Relaxed surfaces of CaF2 (Pnma)

Miller indices refer to the conventional cell with roughly a = 5.9 Å, b = 3.6 Å, c = 7.0 Å. A slab's termination, or an adsorbate's site, needn't be the most stable one. Unless it was free, the lattice is the bulk crystal's, which may come from another functional.

A (001) slab with H added as an adsorbate (16 Ca, 32 F and 1 H atoms, net moment 1 μB), relaxed in RPBE with the first 36 atoms held:
49
Lattice="3.7555 6.1031 0 -3.7555 6.1031 0 0 0 28.1456" pbc="T T F"
F -0.939 5.805 6.021
F 2.817 5.805 6.021
F 0.939 2.431 6.511
F 0.939 8.534 6.511
Ca -2.817 4.675 6.72
Ca 0.939 4.675 6.72
Ca -0.939 1.547 7.719
Ca -0.939 7.65 7.719
F -0.939 3.926 8.024
F -0.939 10.029 8.024
F -2.817 6.339 8.218
F 0.939 6.339 8.218
F 0.939 3.09 9.898
F 0.939 9.193 9.898
F -0.939 6.855 10.279
F 2.817 6.855 10.279
Ca -0.939 4.481 10.382
Ca -0.939 10.585 10.382
Ca -2.817 7.611 11.593
Ca 0.939 7.611 11.593
F -2.817 5.229 11.66
F 0.939 5.229 11.66
F -0.939 2.929 12.076
F -0.939 9.033 12.076
F -0.939 5.981 13.569
F 2.817 5.981 13.569
F 0.939 2.177 13.986
F 0.939 8.281 13.986
Ca 0.939 4.559 14.052
Ca 0.939 10.662 14.052
Ca -0.939 7.533 15.264
Ca 2.817 7.533 15.264
F -0.939 3.803 15.367
F -0.939 9.906 15.367
F -2.817 6.141 15.747
F 0.939 6.141 15.747
F 0.901 9.446 17.427
F 0.984 3.382 17.572
F -0.899 7.012 17.647
F 2.787 7.081 17.575
Ca 2.863 4.751 17.701
Ca -0.994 4.635 17.991
Ca 0.933 7.758 18.949
F -2.877 5.59 19.064
Ca 0.951 1.752 19.158
F 1.025 5.497 19.292
F -1.032 2.871 19.568
H 1.177 4.421 20.457
F 1.279 3.622 20.996

A (001) slab (8 Ca and 16 F atoms), relaxed in r2SCAN+rVV10:
24
Lattice="3.5396 0 0 0 5.8988 0 0 0 27.7432" pbc="T T F"
F 2.655 5.683 7.494
F 0.885 2.183 8.018
Ca 0.885 4.439 8.05
Ca 2.655 1.444 9.279
F 2.655 3.74 9.253
F 0.885 5.827 9.794
F 0.885 2.915 11.037
Ca 2.655 4.445 11.422
F 2.655 0.893 11.549
F 0.885 5.11 12.67
Ca 0.885 1.51 12.876
F 2.655 3.111 13.315
F 2.655 0.162 14.428
Ca 0.885 4.459 14.867
F 0.885 2.161 15.074
F 2.655 3.842 16.194
Ca 2.655 1.495 16.321
F 0.885 5.864 16.706
F 0.885 2.878 17.949
F 2.655 0.79 18.49
Ca 2.655 4.394 18.464
Ca 0.885 1.489 19.693
F 0.885 5.132 19.725
F 2.655 2.733 20.249

A (011) slab (16 Ca and 32 F atoms), relaxed in r2SCAN+rVV10:
48
Lattice="5.8988 0 0 0 7.7954 0 0 0 27.1046" pbc="T T F"
F 2.475 0.193 7.714
F 0.475 4.091 7.714
F 4.942 1.847 8.193
F 3.907 5.745 8.193
Ca 1.311 1.972 8.506
Ca 1.638 5.87 8.506
Ca 4.609 3.853 9.174
Ca 4.239 7.751 9.174
F 2.356 3.841 9.328
F 0.594 7.739 9.328
F 2.892 1.415 10.216
F 0.058 5.313 10.216
F 0.198 2.492 10.615
F 2.752 6.39 10.615
F 4.972 0.098 11.393
F 3.876 3.996 11.393
Ca 1.382 0.3 11.556
Ca 1.568 4.198 11.556
Ca 4.407 2.045 12.395
Ca 4.441 5.942 12.395
F 2.106 2.245 12.554
F 0.843 6.143 12.554
F 5.797 3.71 13.323
F 3.051 7.608 13.323
F 0.102 0.871 13.781
F 2.848 4.769 13.781
F 3.792 2.336 14.55
F 5.056 6.233 14.55
Ca 1.492 2.536 14.709
Ca 1.458 6.434 14.709
Ca 4.331 0.383 15.549
Ca 4.517 4.281 15.549
F 2.023 0.585 15.711
F 0.927 4.483 15.711
F 5.701 2.089 16.489
F 3.147 5.986 16.489
F 3.007 3.166 16.889
F 5.841 7.064 16.889
F 3.543 0.74 17.777
F 5.305 4.638 17.777
Ca 1.29 0.728 17.93
Ca 1.659 4.626 17.93
Ca 4.588 2.609 18.598
Ca 4.261 6.507 18.598
F 0.957 2.734 18.912
F 1.992 6.632 18.912
F 5.424 0.49 19.391
F 3.424 4.388 19.391

A (102) slab (16 Ca and 32 F atoms), relaxed in r2SCAN+rVV10:
48
Lattice="3.5396 0 0 0 13.6902 0 0 0 27.007" pbc="T T F"
F 2.655 9.245 7.638
F 0.885 3.865 8.104
F 0.885 11.934 8.095
F 0.885 1.103 8.491
Ca 0.885 9.79 8.73
Ca 2.655 2.61 8.939
Ca 2.655 12.943 9.106
Ca 0.885 5.816 9.253
F 2.655 7.194 9.449
F 2.655 4.629 9.946
F 2.655 10.82 10.09
F 2.655 1.068 10.584
F 0.885 12.803 10.593
F 0.885 8.88 10.899
F 0.885 3.016 11.072
F 0.885 6.12 11.457
Ca 2.655 7.737 11.811
Ca 0.885 0.859 12.033
Ca 0.885 11.057 12.003
Ca 2.655 4.134 12.181
F 2.655 12.675 12.642
F 2.655 9.837 12.739
F 2.655 2.047 13.214
F 2.655 6.084 13.415
F 0.885 4.082 13.592
F 0.885 8.119 13.793
F 0.885 0.329 14.268
F 0.885 11.181 14.365
Ca 0.885 6.033 14.826
Ca 2.655 9.308 14.974
Ca 2.655 12.8 15.004
Ca 0.885 2.429 15.196
F 2.655 4.047 15.55
F 2.655 7.15 15.935
F 2.655 1.287 16.108
F 0.885 9.098 16.423
F 2.655 11.054 16.414
F 0.885 13.037 16.917
F 0.885 5.538 17.061
F 0.885 2.972 17.558
Ca 2.655 4.35 17.754
Ca 0.885 10.913 17.901
Ca 0.885 7.557 18.068
Ca 2.655 0.377 18.277
F 2.655 9.063 18.516
F 2.655 6.302 18.903
F 2.655 11.923 18.912
F 0.885 0.921 19.369

A (111) slab (16 Ca and 32 F atoms), relaxed in r2SCAN+rVV10:
48
Lattice="6.8793 0 0 1.8213 7.5797 0 0 0 25.9563" pbc="T T F"
F 7.111 5.868 7.395
F 2.431 2.63 7.749
F 4.136 4.665 7.883
Ca 1.856 4.79 8.371
Ca 0.973 1.243 8.664
F 6.8 3.261 8.878
Ca 5.51 6.188 8.857
F 5.671 0.745 9.029
Ca 4.415 2.699 9.057
F 3.011 6.621 9.284
F 3.087 0.817 9.577
F 7.426 5.674 10.087
F 5.009 4.544 10.343
F 2.472 3.623 10.396
F 0.71 1.586 10.812
Ca 6.988 3.745 11.261
Ca 7.841 7.547 11.283
F 4.926 2.015 11.441
F 5.667 6.891 11.839
Ca 2.689 1.282 11.853
Ca 3.546 5.069 11.936
F 2.989 7.197 12.377
F 1.303 5.14 12.648
F 5.545 4.418 12.912
F 3.156 3.162 13.045
F 7.398 2.44 13.309
F 5.711 0.382 13.579
Ca 5.154 2.511 14.021
F 3.034 0.688 14.118
Ca 6.011 6.298 14.103
F 3.775 5.565 14.516
Ca 0.86 0.033 14.674
Ca 1.713 3.835 14.695
F 7.99 5.994 15.144
F 3.691 3.036 15.613
F 6.228 3.956 15.56
F 1.274 1.906 15.869
F 5.613 6.763 16.379
F 5.69 0.958 16.672
Ca 4.286 4.88 16.899
F 3.029 6.835 16.927
Ca 3.19 1.392 17.099
F 1.901 4.319 17.078
Ca 7.727 6.337 17.293
Ca 6.844 2.79 17.585
F 4.565 2.915 18.073
F 6.27 4.95 18.208
F 1.59 1.712 18.561

A (001) slab (12 Ca and 24 F atoms), relaxed in r2SCAN+rVV10 with the first 16 atoms held:
36
Lattice="3.5396 0 0 0 5.8988 0 0 0 34.6886" pbc="T T F"
Ca 0.885 1.467 12.918
F 2.655 3.083 13.288
F 2.655 0.134 14.455
Ca 0.885 4.416 14.825
F 0.885 2.105 15.101
F 2.655 3.794 16.115
Ca 2.655 1.483 16.391
F 0.885 5.765 16.76
F 0.885 2.815 17.928
Ca 2.655 4.432 18.298
F 2.655 0.845 18.574
F 0.885 5.054 19.587
Ca 0.885 1.467 19.864
F 2.655 3.083 20.233
F 2.655 0.134 21.401
Ca 0.885 4.416 21.771
F 2.655 5.644 7.494
F 0.885 2.136 8.026
Ca 0.885 4.397 8.041
F 2.655 3.699 9.243
Ca 2.655 1.405 9.294
F 0.885 5.772 9.8
F 0.885 2.865 11.038
Ca 2.655 4.407 11.402
F 2.655 0.853 11.569
F 0.885 5.078 12.66
F 0.885 2.128 22.029
F 2.655 3.803 23.12
Ca 2.655 1.458 23.287
F 0.885 5.814 23.651
F 0.885 2.823 24.889
F 2.655 0.749 25.446
Ca 2.655 4.354 25.394
Ca 0.885 1.447 26.648
F 0.885 5.085 26.662
F 2.655 2.694 27.195

A (011) slab (24 Ca and 48 F atoms), relaxed in r2SCAN+rVV10 with the first 24 atoms held:
72
Lattice="5.8988 0 0 0 7.7954 0 0 0 33.412" pbc="T T F"
F 0.134 0.862 13.817
F 2.815 4.76 13.817
F 3.794 2.34 14.571
F 5.054 6.238 14.571
Ca 1.483 2.586 14.696
Ca 1.467 6.484 14.696
Ca 4.416 0.388 15.562
Ca 4.432 4.285 15.562
F 2.105 0.634 15.687
F 0.845 4.531 15.687
F 5.765 2.112 16.441
F 3.083 6.01 16.441
F 2.815 3.152 16.971
F 0.134 7.05 16.971
F 3.794 0.733 17.725
F 5.054 4.631 17.725
Ca 1.483 0.979 17.85
Ca 1.467 4.877 17.85
Ca 4.432 2.678 18.716
Ca 4.416 6.576 18.716
F 0.845 2.924 18.841
F 2.105 6.822 18.841
F 5.765 0.505 19.595
F 3.083 4.402 19.595
F 2.478 0.186 7.717
F 0.471 4.084 7.717
F 4.942 1.839 8.195
F 3.906 5.737 8.195
Ca 1.31 1.965 8.505
Ca 1.64 5.863 8.505
Ca 4.605 3.844 9.179
Ca 4.243 7.742 9.179
F 2.353 3.834 9.328
F 0.596 7.731 9.328
F 2.9 1.411 10.219
F 0.049 5.309 10.219
F 0.196 2.484 10.611
F 2.753 6.382 10.611
F 4.985 0.092 11.403
F 3.863 3.989 11.403
Ca 1.391 0.296 11.551
Ca 1.558 4.194 11.551
Ca 4.401 2.032 12.404
Ca 4.448 5.93 12.404
F 2.105 2.245 12.553
F 0.844 6.142 12.553
F 5.786 3.709 13.287
F 3.062 7.606 13.287
F 2.837 1.556 20.125
F 0.113 5.453 20.125
F 5.055 3.02 20.859
F 3.793 6.917 20.859
Ca 1.451 3.232 21.008
Ca 1.498 7.13 21.008
Ca 4.507 1.071 21.861
Ca 4.341 4.968 21.861
F 0.914 1.275 22.009
F 2.035 5.173 22.009
F 3.146 2.78 22.801
F 5.702 6.678 22.801
F 5.85 3.853 23.193
F 2.999 7.751 23.193
F 5.303 1.431 24.084
F 3.546 5.328 24.084
Ca 1.656 1.42 24.233
Ca 1.294 5.318 24.233
Ca 4.259 3.299 24.907
Ca 4.589 7.197 24.907
F 1.993 3.425 25.217
F 0.957 7.323 25.217
F 3.421 1.18 25.695
F 5.427 5.078 25.695
